Relaxed surfaces of AlIn4As5 (I-4m2)

Miller indices refer to the conventional cell with roughly a = 4.2 Å, c = 30.1 Å. A slab's termination, or an adsorbate's site, needn't be the most stable one. Unless it was free, the lattice is the bulk crystal's, which may come from another functional.

A (1 1 10) slab (5 Al, 25 As and 20 In atoms), relaxed in r2SCAN:
50
Lattice="6.0147 0 0 0 21.2868 0 0 0 23.1292" pbc="T T F"
As 4.431 10.676 6.924
As 4.443 6.314 6.966
As 4.402 15.034 6.999
As 4.586 1.904 7.111
As 4.329 19.315 7.347
In 5.704 8.504 7.648
In 5.736 4.168 7.724
In 5.678 12.851 7.666
In 5.67 17.144 7.846
Al 5.694 21.219 7.981
In 3.193 6.369 9.318
In 3.156 10.69 9.261
In 3.138 15.025 9.347
In 3.162 2.014 9.353
As 1.685 4.203 9.434
As 1.649 8.522 9.372
As 1.631 12.853 9.38
As 1.629 21.14 9.439
Al 3.114 19.147 9.489
As 1.599 17.166 9.588
In 0.141 8.569 11.545
As 4.584 10.709 11.515
In 0.093 12.871 11.529
As 4.58 19.026 11.533
As 4.584 2.08 11.615
In 0.141 4.22 11.585
As 4.633 6.395 11.565
As 4.58 15.05 11.596
Al 0.089 17.038 11.565
In 0.093 21.205 11.6
As 1.599 16.91 13.541
Al 3.114 14.929 13.64
As 1.685 8.586 13.695
As 1.629 12.936 13.69
As 1.631 21.223 13.749
As 1.649 4.267 13.757
In 3.193 6.42 13.811
In 3.162 10.775 13.776
In 3.138 19.051 13.782
In 3.156 2.099 13.868
Al 5.694 12.857 15.148
In 5.67 16.932 15.283
In 5.736 8.621 15.405
In 5.704 4.285 15.482
In 5.678 21.225 15.463
As 4.329 14.761 15.782
As 4.586 10.886 16.018
As 4.402 19.042 16.13
As 4.431 2.113 16.205
As 4.443 6.476 16.163

A (100) slab (5 Al, 25 As and 20 In atoms), relaxed in r2SCAN:
50
Lattice="4.253 0 0 0 30.1345 0 0 0 22.8461" pbc="T T F"
As 0 4.498 6.87
As 0 10.773 6.88
As 0 16.372 6.939
As 0 22.666 6.862
As 0 28.921 7.098
In 2.127 3.197 7.618
In 2.127 9.452 7.595
In 2.127 21.349 7.579
Al 2.127 15.332 7.684
In 2.127 27.573 7.706
In 0 5.861 9.154
As 2.127 7.429 9.246
In 0 12.028 9.226
In 0 17.791 9.193
In 0 23.951 9.193
As 2.127 1.228 9.334
As 2.127 19.355 9.262
As 2.127 25.514 9.293
Al 0 30.031 9.301
As 2.127 13.594 9.379
In 2.127 2.863 11.423
As 0 4.44 11.423
In 2.127 8.94 11.423
As 0 10.519 11.423
Al 2.127 14.974 11.423
As 0 16.318 11.423
In 2.127 20.892 11.423
As 0 22.476 11.423
In 2.127 27.097 11.423
As 0 28.703 11.423
As 2.127 1.228 13.512
As 2.127 13.594 13.467
Al 0 30.031 13.545
As 2.127 7.429 13.6
In 0 12.028 13.621
As 2.127 19.355 13.584
As 2.127 25.514 13.553
In 0 5.861 13.692
In 0 17.791 13.653
In 0 23.951 13.653
In 2.127 27.573 15.14
In 2.127 3.197 15.228
Al 2.127 15.332 15.162
In 2.127 9.452 15.251
In 2.127 21.349 15.267
As 0 28.921 15.748
As 0 16.372 15.907
As 0 4.498 15.976
As 0 10.773 15.966
As 0 22.666 15.984

A (101) slab (3 Al, 15 As and 12 In atoms), relaxed in r2SCAN with the first 10 atoms held:
30
Lattice="4.253 0 0 -2.1265 15.2166 0 0 0 26.3235" pbc="T T F"
In 0 11.474 11.381
As 2.127 13.025 11.6
In 2.127 1.96 12.186
As 0 3.495 12.403
In 2.127 8.105 13.053
As 0 9.641 13.27
Al 2.127 14.028 13.889
As 2.127 0.111 14.073
In 0 4.734 14.725
As 2.127 6.271 14.942
As 2.127 13.882 7.302
In 0 12.494 7.669
As 0 4.258 7.84
In 2.127 2.853 8.385
As 0 10.203 8.919
In 2.127 8.756 9.243
Al 2.127 14.617 9.686
As 2.127 0.698 9.846
In 0 5.155 10.346
As 2.127 6.703 10.733
As 2.127 12.333 15.652
In 0 10.735 15.764
In 2.127 1.328 16.499
As 0 2.879 16.612
In 2.127 7.642 17.355
Al 2.127 13.842 17.561
As 0 9.138 17.773
In 0 4.698 18.53
As 0 14.758 18.462
As 2.127 5.862 19.389

A (001) slab (2 Al, 10 As and 8 In atoms), relaxed in r2SCAN with the first 10 atoms held:
20
Lattice="6.0147 0 0 0 6.0147 0 0 0 29.4072" pbc="T T F"
As 4.511 1.504 11.825
As 1.504 4.511 11.825
In 0 0 13.376
In 3.007 3.007 13.376
As 1.504 1.504 14.943
As 4.511 4.511 14.943
Al 3.007 0 16.255
Al 0 3.007 16.255
As 4.511 1.504 17.568
As 1.504 4.511 17.568
In 0 0 8.384
As 1.75 1.75 8.611
As 4.265 4.265 8.611
In 3.007 0 10.258
In 0 3.007 10.258
In 0 0 19.152
In 3.007 3.007 19.152
As 1.75 1.258 20.797
As 4.265 4.757 20.797
In 0 3.007 21.026
